Relaxed structures from a DFT study of these cases:
- solid Zn(C10H20N3S2)2 (C10H20N3S2 has SMILES CCN(CC)C(=S)N=C([S-])N(CC)CC); molecular crystal, 4 formula units per primitive cell
- gaseous Zn(C10H20N3S2)2 (C10H20N3S2 has SMILES CCN(CC)C(=S)N=C([S-])N(CC)CC); 4 formula units per primitive cell

They can include metastable forms, forms that only their symmetry keeps from distorting, and reference structures, such as a clean host or a free molecule. Many lattices were held, and may come from another functional.

The crystal (Zn(C10H20N3S2)2), relaxed in rev-vdW-DF2 with the lattice free:
{"group": "P2_1/c", "cell": {"a": 9.072, "b": 11.57, "c": 26.515, "beta": 100.57}, "sites": [["C", "4e", 0.0151, 0.0098, 0.761], ["C", "4e", 0.0261, 0.1283, 0.0322], ["C", "4e", 0.0702, 0.1653, 0.7009], ["C", "4e", 0.0713, 0.7009, 0.8366], ["C", "4e", 0.1048, 0.5146, 0.4095], ["C", "4e", 0.1152, 0.2307, 0.0582], ["C", "4e", 0.1187, 0.5374, 0.1833], ["C", "4e", 0.1539, 0.0126, 0.249], ["C", "4e", 0.1949, 0.5484, 0.1008], ["C", "4e", 0.2419, 0.6649, 0.4639], ["C", "4e", 0.2756, 0.5079, 0.986], ["C", "4e", 0.2969, 0.0918, 0.8762], ["C", "4e", 0.3412, 0.6066, 0.5097], ["C", "4e", 0.3557, 0.5651, 0.0354], ["C", "4e", 0.4152, 0.0767, 0.6074], ["C", "4e", 0.4168, 0.542, 0.3242], ["C", "4e", 0.4456, 0.2189, 0.7802], ["C", "4e", 0.46, 0.112, 0.1422], ["C", "4e", 0.4621, 0.529, 0.8507], ["C", "4e", 0.4991, 0.6624, 0.6677], ["H", "4e", 0.016, 0.6474, 0.5087], ["H", "4e", 0.0441, 0.0802, 0.789], ["H", "4e", 0.0469, 0.1901, 0.5559], ["H", "4e", 0.061, 0.7089, 0.3488], ["H", "4e", 0.075, 0.568, 0.2773], ["H", "4e", 0.0794, 0.2152, 0.7367], ["H", "4e", 0.0883, 0.6455, 0.871], ["H", "4e", 0.0983, 0.0516, 0.0343], ["H", "4e", 0.1533, 0.5158, 0.9821], ["H", "4e", 0.1596, 0.2115, 0.0988], ["H", "4e", 0.17, 0.1826, 0.6839], ["H", "4e", 0.1709, 0.6952, 0.8185], ["H", "4e", 0.185, 0.0718, 0.2818], ["H", "4e", 0.186, 0.052, 0.2148], ["H", "4e", 0.2054, 0.7493, 0.9747], ["H", "4e", 0.2103, 0.248, 0.0386], ["H", "4e", 0.2179, 0.5683, 0.7571], ["H", "4e", 0.2838, 0.6023, 0.5429], ["H", "4e", 0.302, 0.0851, 0.485], ["H", "4e", 0.3028, 0.6751, 0.4319], ["H", "4e", 0.3087, 0.5491, 0.9522], ["H", "4e", 0.309, 0.5877, 0.3197], ["H", "4e", 0.3285, 0.6576, 0.0356], ["H", "4e", 0.3415, 0.2327, 0.2806], ["H", "4e", 0.3453, 0.1389, 0.6236], ["H", "4e", 0.3514, 0.0666, 0.1365], ["H", "4e", 0.3696, 0.5182, 0.4995], ["H", "4e", 0.3897, 0.6202, 0.6672], ["H", "4e", 0.3898, 0.5999, 0.833], ["H", "4e", 0.3911, 0.0347, 0.366], ["H", "4e", 0.4238, 0.1537, 0.7493], ["H", "4e", 0.4433, 0.53, 0.2856], ["H", "4e", 0.4464, 0.1955, 0.1609], ["H", "4e", 0.4466, 0.6552, 0.5215], ["H", "4e", 0.4639, 0.1219, 0.5776], ["H", "4e", 0.4679, 0.7213, 0.2285], ["H", "4e", 0.4781, 0.5582, 0.0395], ["H", "4e", 0.4825, 0.728, 0.6372], ["H", "4e", 0.4879, 0.5136, 0.1793], ["H", "4e", 0.4888, 0.1288, 0.1043], ["N", "4e", 0.0728, 0.0422, 0.7148], ["N", "4e", 0.1049, 0.5987, 0.4451], ["N", "4e", 0.1737, 0.0024, 0.6439], ["N", "4e", 0.2316, 0.5005, 0.3917], ["N", "4e", 0.3161, 0.5136, 0.0815], ["N", "4e", 0.3979, 0.0736, 0.8449], ["S", "4e", 0.0651, 0.5542, 0.6142], ["S", "4e", 0.0706, 0.6421, 0.0633], ["S", "4e", 0.1175, 0.6844, 0.2007], ["S", "4e", 0.2722, 0.2338, 0.897], ["Zn", "4e", 0.0119, 0.2429, 0.8766]]}

A free molecule (20 C, 40 H, 6 N, 4 S and 1 Zn atoms), relaxed in rev-vdW-DF2:
71
pbc="F F F"
H -0.529 3.443 1.216
H 0.002 5.143 1.048
H -0.219 4.441 2.667
H -0.464 2.495 3.992
H 0.426 2.04 5.47
H 0.351 0.915 4.086
H 2.657 -3.33 5.351
H 1.942 -4.741 4.53
H 1.068 -3.186 4.548
H 5.512 -2.064 2.042
H 6.223 -0.73 2.987
H 4.948 -0.391 1.782
H -0.177 -5.295 -4.243
H 0.229 -3.567 -4.426
H -1.289 -4.209 -5.115
H -4.267 -3.466 -1.741
H -5.342 -2.472 -2.759
H -4.17 -1.686 -1.661
H -0.097 3.259 -1.369
H -0.885 4.864 -1.459
H -0.467 3.99 -2.955
H -4.214 0.712 -3.967
H -3.983 1.682 -5.45
H -4.473 2.476 -3.932
H 1.902 3.603 0.577
H 2.233 4.55 2.051
H 1.782 3.654 4.095
H 2.587 2.071 4.234
H 3.724 -3.739 3.075
H 2.126 -3.559 2.312
H 4.558 -1.995 4.393
H 4.01 -0.325 4.107
H -0.59 -4.022 -2.108
H -2.104 -4.7 -2.752
H -3.44 -3.381 -4.136
H -3.355 -1.604 -4.033
H -2.541 3.056 -0.859
H -2.951 3.8 -2.422
H -1.766 1.065 -4.43
H -2.005 2.825 -4.392
N 2.367 0.335 2.561
N -1.945 -0.39 -2.599
S 2.08 1.2 0.012
S 0.568 -1.592 1.892
S 0.376 -1.674 -1.947
S -1.735 0.755 -0.143
C 2.054 1.338 1.753
C 2.075 -0.954 2.497
C -1.28 -1.53 -2.476
C -1.915 0.722 -1.879
N 1.804 2.533 2.35
N 2.965 -1.808 3.07
N -1.916 -2.643 -2.932
N -2.167 1.88 -2.546
C 0.12 4.224 1.643
C 0.427 1.974 4.37
C 2.063 -3.648 4.48
C 5.29 -1.109 2.542
C -0.595 -4.277 -4.263
C -4.328 -2.541 -2.335
C -0.829 3.866 -1.922
C -3.851 1.674 -4.357
C 1.58 3.774 1.612
C 1.711 2.592 3.815
C 2.741 -3.249 3.169
C 4.221 -1.288 3.619
C -1.301 -3.969 -2.943
C -3.283 -2.534 -3.449
C -2.199 3.189 -1.894
C -2.378 1.867 -3.996
Zn 0.322 -0.341 -0.054

A free molecule (20 C, 40 H, 6 N, 4 S and 1 Zn atoms), relaxed in rev-vdW-DF2:
71
pbc="F F F"
H 1.128 -5.312 0.647
H 1.724 -4.915 -0.985
H 0.022 -4.591 -0.557
H 1.228 -0.963 3.424
H 2.741 -1.603 2.733
H 2.225 -2.112 4.363
H -3.754 -0.413 5.942
H -4.772 0.973 5.471
H -3.039 0.958 5.048
H -4.929 -3.227 2.547
H -3.955 -4.584 3.172
H -3.314 -3.548 1.863
H -2.554 3.043 -4.455
H -1.615 4.254 -5.373
H -3.17 4.708 -4.63
H 2.625 5.535 -3.031
H 2.036 4.463 -1.727
H 1.132 5.943 -2.145
H 1.984 -1.776 -3.234
H 2.074 -0.963 -4.819
H 0.813 -0.497 -3.64
H 5.254 0.748 -1.324
H 5.295 -0.105 0.241
H 4.397 1.43 0.089
H 2.481 -3.148 0.624
H 1.317 -2.465 -0.541
H 1.708 -3.924 2.687
H 0.21 -3.255 3.38
H -5.184 -0.947 3.906
H -4.434 0.413 3.039
H -3.847 -2.636 4.764
H -2.246 -2.964 4.056
H -2.2 4.333 -2.336
H -1.279 5.569 -3.221
H 0.608 4.953 -4.421
H 1.516 3.486 -3.979
H 3.847 -0.049 -3.275
H 2.653 1.207 -3.683
H 3.648 -1.236 -1.273
H 2.803 -0.482 0.105
N -1.243 -1.745 2.318
N 0.927 1.971 -2.285
S -1.059 -1.603 -0.395
S -2.134 0.835 2.083
S -1.743 1.938 -1.672
S 1.229 1.482 0.377
C -0.546 -2.009 1.225
C -2.183 -0.837 2.562
C -0.254 2.58 -2.304
C 1.546 1.294 -1.331
N 0.606 -2.717 1.4
N -3.203 -1.239 3.368
N -0.308 3.751 -2.996
N 2.547 0.462 -1.734
C 1.054 -4.585 -0.176
C 1.867 -1.855 3.354
C -3.936 0.331 5.151
C -3.906 -3.552 2.79
C -2.262 4.101 -4.494
C 1.725 5.112 -2.559
C 1.861 -0.811 -3.749
C 4.662 0.497 -0.43
C 1.431 -3.179 0.287
C 1.082 -3.02 2.752
C -4.266 -0.342 3.82
C -3.268 -2.63 3.827
C -1.547 4.5 -3.204
C 0.914 4.314 -3.578
C 2.793 0.249 -3.163
C 3.395 -0.273 -0.798
Zn -0.956 0.684 0.101
